Relaxed crystal structures

NdNi2SbO6 (C2/m), relaxed in r2SCAN+U+rVV10:
{"group": "C2/m", "cell": {"a": 6.235, "b": 3.725, "c": 10.82, "beta": 90.08}, "sites": [["Nd", "2a", 0, 0, 0], ["Ni", "4i", 0.3284, 0, 0.2762], ["Sb", "2c", 0, 0, 0.5], ["O", "4i", 0.0064, 0, 0.6881], ["O", "4i", 0.3318, 0, 0.4557], ["O", "4i", 0.3374, 0, 0.1001]]}

NdNi2SbO6 (P63/m), relaxed in r2SCAN+U+rVV10:
{"group": "P6_3/m", "cell": {"a": 9.4, "c": 9.065}, "sites": [["Nd", "4f", "2/3", "1/3", 0.0568], ["Nd", "2b", 0, 0, 0], ["Sb", "6h", 0.3327, -0.0175, 0.25], ["Ni", "12i", 0.3485, -0.0055, 0.5907], ["O", "6h", 0.5862, 0.1296, 0.25], ["O", "12i", 0.6051, 0.1178, 0.5901], ["O", "6h", 0.0975, 0.8236, 0.25], ["O", "12i", 0.1067, 0.8061, 0.5845]]}

NdNi2SbO6 (Pnma), relaxed in r2SCAN+U+rVV10:
{"group": "Pnma", "cell": {"a": 9.337, "b": 8.989, "c": 10.952}, "sites": [["Nd", "8d", 0.7592, 0.5487, 0.6587], ["Sb", "4c", 0.4119, 0.25, 0.1011], ["Sb", "4c", 0.4411, 0.25, 0.6241], ["Ni", "8d", 0.4161, 0.5899, 0.102], ["Ni", "8d", 0.4402, 0.5896, 0.6076], ["O", "4c", 0.2143, 0.25, 0.1724], ["O", "8d", 0.1989, 0.585, 0.1529], ["O", "4c", 0.1159, 0.25, 0.4588], ["O", "8d", 0.118, 0.5875, 0.4848], ["O", "4c", 0.5191, 0.25, 0.7875], ["O", "8d", 0.5306, 0.5869, 0.7835], ["O", "4c", 0.405, 0.25, 0.4358], ["O", "8d", 0.4236, 0.5888, 0.4253]]}

NdNi2SbO6 (C2/m), relaxed in r2SCAN+U+rVV10:
{"group": "C2/m", "cell": {"a": 5.238, "b": 9.005, "c": 5.719, "beta": 103.79}, "sites": [["Sb", "2a", 0, 0, 0], ["Ni", "4g", 0, 0.3295, 0], ["Nd", "2d", 0, 0.5, 0.5], ["O", "4i", 0.7275, 0, 0.193], ["O", "8j", 0.2167, 0.1568, 0.1988]]}

NdNi2SbO6 (R3), relaxed in r2SCAN+U+rVV10:
{"group": "R3", "cell": {"a": 5.333, "c": 14.276}, "sites": [["Sb", "3a", 0, 0, 0.16], ["Ni", "3a", 0, 0, 0.3621], ["Nd", "3a", 0, 0, 0.6373], ["Ni", "3a", 0, 0, 0.8525], ["O", "9b", 0.3049, 0.0584, 0.2555], ["O", "9b", 0.6729, 0.9965, 0.765]]}

NdNi2SbO6 (P212121), relaxed in r2SCAN+U+rVV10:
{"group": "P2_12_12_1", "cell": {"a": 9.424, "b": 9.005, "c": 11.051}, "sites": [["Nd", "4a", 0.7588, 0.2088, 0.4101], ["Nd", "4a", 0.7596, 0.5942, 0.4079], ["Sb", "4a", 0.4173, 0.2509, 0.8541], ["Sb", "4a", 0.4367, 0.2493, 0.3555], ["Ni", "4a", 0.4174, 0.5868, 0.8493], ["Ni", "4a", 0.4171, 0.915, 0.8518], ["Ni", "4a", 0.4312, 0.5862, 0.3699], ["Ni", "4a", 0.4458, 0.9131, 0.3627], ["O", "4a", 0.2136, 0.2468, 0.9082], ["O", "4a", 0.199, 0.593, 0.9017], ["O", "4a", 0.2016, 0.9058, 0.9135], ["O", "4a", 0.111, 0.2485, 0.2247], ["O", "4a", 0.1165, 0.5855, 0.2347], ["O", "4a", 0.1246, 0.9034, 0.2232], ["O", "4a", 0.5203, 0.25, 0.5262], ["O", "4a", 0.5426, 0.5868, 0.5346], ["O", "4a", 0.5135, 0.9114, 0.5397], ["O", "4a", 0.4147, 0.247, 0.1793], ["O", "4a", 0.4261, 0.586, 0.1811], ["O", "4a", 0.4135, 0.9054, 0.1731]]}

NdNi2SbO6 (P-1), relaxed in r2SCAN+U+rVV10:
{"group": "P-1", "cell": {"a": 9.119, "b": 5.288, "c": 10.637, "alpha": 85.88, "beta": 74.12, "gamma": 72.4}, "sites": [["Nd", "2i", 0.9376, 0.7646, 0.2503], ["Nd", "2i", 0.3096, 0.7835, 0.2469], ["Sb", "2i", 0.7598, 0.2858, 0.0708], ["Sb", "2i", 0.3178, 0.2645, 0.4369], ["Ni", "2i", 0.1029, 0.2634, 0.0726], ["Ni", "2i", 0.4343, 0.2674, 0.0687], ["Ni", "2i", 0.648, 0.2878, 0.4204], ["Ni", "2i", 0.9807, 0.2679, 0.4308], ["O", "2i", 0.7307, 0.1264, 0.2386], ["O", "2i", 0.0629, 0.0947, 0.2548], ["O", "2i", 0.394, 0.1418, 0.2569], ["O", "2i", 0.8753, 0.5239, 0.1024], ["O", "2i", 0.2049, 0.547, 0.1086], ["O", "2i", 0.5469, 0.5366, 0.1025], ["O", "2i", 0.781, 0.5386, 0.3942], ["O", "2i", 0.1218, 0.5379, 0.3916], ["O", "2i", 0.4381, 0.5246, 0.3989], ["O", "1a", 0, 0, 0], ["O", "2i", 0.3236, -0.0378, 0.0117], ["O", "2i", 0.1835, 0.0195, 0.4987], ["O", "1f", 0.5, 0, 0.5]]}
